Relaxed structures: Fm-3m BaF2(111) on Fm-3m Cs2SnCl6(111)

3 cells of BaF2(111) on 1 of Cs2SnCl6(111), with [11-2] along [10-1]; the film is strained by −3.5% and −3.5% in the plane and +3.2% along its normal. The learned potential PET-MAD placed the film on the substrate, for up to three pairs of terminations. DFT then relaxed up to 6 Å on each side of the interface, with the rest of the substrate held and the rest of the film rigid, and the same atoms of each slab alone.

The interface (18 Ba, 24 Cl, 8 Cs, 36 F and 4 Sn atoms), relaxed in r2SCAN+rVV10:
90
Lattice="7.2744 0 0 -3.6372 6.2998 0 0 0 57.6" pbc="T T F"
Cl 1.733 1.007 7.006
Cl 5.534 1.004 7.009
Cs -0.001 4.2 6.992
Cl 3.634 4.295 7.004
Sn 7.271 0.001 8.405
Cl -0.002 1.998 9.839
Cl -1.909 5.303 9.838
Cl 1.906 5.302 9.838
Cs 3.64 2.105 9.938
Cs 0 0 12.909
Cl 3.637 0.098 12.979
Cl 1.904 3.101 12.979
Cl 5.371 3.101 12.979
Sn 3.637 2.1 14.394
Cl 1.904 1.099 15.81
Cl 5.371 1.099 15.81
Cl 3.637 4.102 15.81
Cs 0 4.2 15.879
Cs 3.637 2.1 18.849
Cl 0 2.198 18.918
Cl -1.734 5.201 18.918
Cl 1.734 5.201 18.918
Sn 0 4.2 20.334
Cl -1.734 3.199 21.749
Cl 1.734 3.199 21.749
Cl 0 6.202 21.749
Cs 0 0 21.819
Cs 0 4.188 24.797
Cl 1.699 0.979 24.88
Cl 5.562 0.964 24.877
Cl 3.646 4.317 24.878
Sn 3.633 6.286 26.365
Cs 3.633 2.085 27.497
Cl -0.018 2.012 27.734
Cl -1.885 5.285 27.74
Cl 1.88 5.26 27.729
F 3.589 2.096 30.308
F -0.051 4.197 30.412
F 3.585 6.298 30.5
Ba 6.036 2.099 31.312
Ba 2.36 4.216 31.305
Ba -1.275 6.275 31.307
F 4.784 0.014 32.296
F 1.184 2.101 32.298
F 4.79 4.176 32.297
F 6.018 2.097 33.982
F 2.369 4.203 33.981
F -1.268 6.29 33.981
Ba 1.164 2.097 34.977
Ba 4.796 4.195 34.977
Ba 1.159 6.298 34.977
F 3.586 2.097 35.953
F -0.052 4.197 35.953
F 3.585 6.296 35.953
F 1.161 2.098 37.682
F 4.799 4.198 37.682
F 1.161 6.298 37.682
Ba 3.586 2.098 38.652
Ba -0.051 4.198 38.652
Ba 3.586 6.298 38.652
F 6.01 2.097 39.622
F 2.373 4.197 39.622
F -1.264 6.296 39.622
F 3.586 2.098 41.351
F -0.051 4.198 41.351
F 3.586 6.298 41.351
Ba 6.011 2.098 42.321
Ba 2.373 4.198 42.321
Ba -1.264 6.298 42.321
F 1.161 2.097 43.291
F 4.798 4.197 43.291
F 1.161 6.296 43.291
F 6.011 2.098 45.02
F 2.374 4.198 45.02
F -1.263 6.298 45.02
Ba 1.16 2.098 46
Ba 4.797 4.197 46
Ba 1.16 6.297 46
F 3.586 2.098 46.983
F -0.051 4.198 46.983
F 3.586 6.298 46.983
F 1.161 2.095 48.678
F 4.798 4.194 48.678
F 1.161 6.294 48.678
Ba 3.584 2.094 49.667
Ba -0.053 4.194 49.667
Ba 3.584 6.294 49.667
F 6.011 2.095 50.597
F 2.374 4.195 50.597
F -1.263 6.295 50.597

The strained slab of Fm-3m BaF2(111) alone (18 Ba and 36 F atoms), relaxed in r2SCAN+rVV10:
54
Lattice="7.2744 0 0 -3.6372 6.2998 0 0 0 33.6" pbc="T T F"
F 3.584 2.099 6.69
F -0.052 4.2 6.691
F 3.585 6.299 6.691
Ba 6.009 2.097 7.62
Ba 2.372 4.197 7.62
Ba -1.265 6.298 7.621
F 1.159 2.098 8.609
F 4.797 4.197 8.609
F 1.159 6.298 8.61
F 6.01 2.099 10.302
F 2.373 4.198 10.302
F -1.265 6.298 10.304
Ba 1.161 2.096 11.286
Ba 4.797 4.196 11.287
Ba 1.16 6.296 11.287
F 3.585 2.096 12.265
F -0.052 4.196 12.265
F 3.585 6.296 12.265
F 1.161 2.098 13.995
F 4.799 4.198 13.995
F 1.161 6.298 13.995
Ba 3.586 2.098 14.965
Ba -0.051 4.197 14.965
Ba 3.586 6.298 14.965
F 6.01 2.096 15.934
F 2.373 4.196 15.934
F -1.264 6.296 15.934
F 3.586 2.098 17.664
F -0.051 4.198 17.664
F 3.586 6.298 17.664
Ba 6.011 2.098 18.634
Ba 2.373 4.197 18.634
Ba -1.264 6.298 18.634
F 1.161 2.096 19.603
F 4.798 4.196 19.603
F 1.161 6.296 19.603
F 6.011 2.098 21.333
F 2.374 4.198 21.333
F -1.263 6.298 21.333
Ba 1.16 2.097 22.312
Ba 4.797 4.197 22.312
Ba 1.16 6.297 22.312
F 3.586 2.098 23.296
F -0.051 4.197 23.296
F 3.586 6.297 23.296
F 1.161 2.094 24.991
F 4.798 4.194 24.991
F 1.161 6.294 24.991
Ba 3.584 2.093 25.979
Ba -0.053 4.194 25.979
Ba 3.584 6.293 25.979
F 6.011 2.094 26.91
F 2.374 4.194 26.91
F -1.263 6.294 26.91
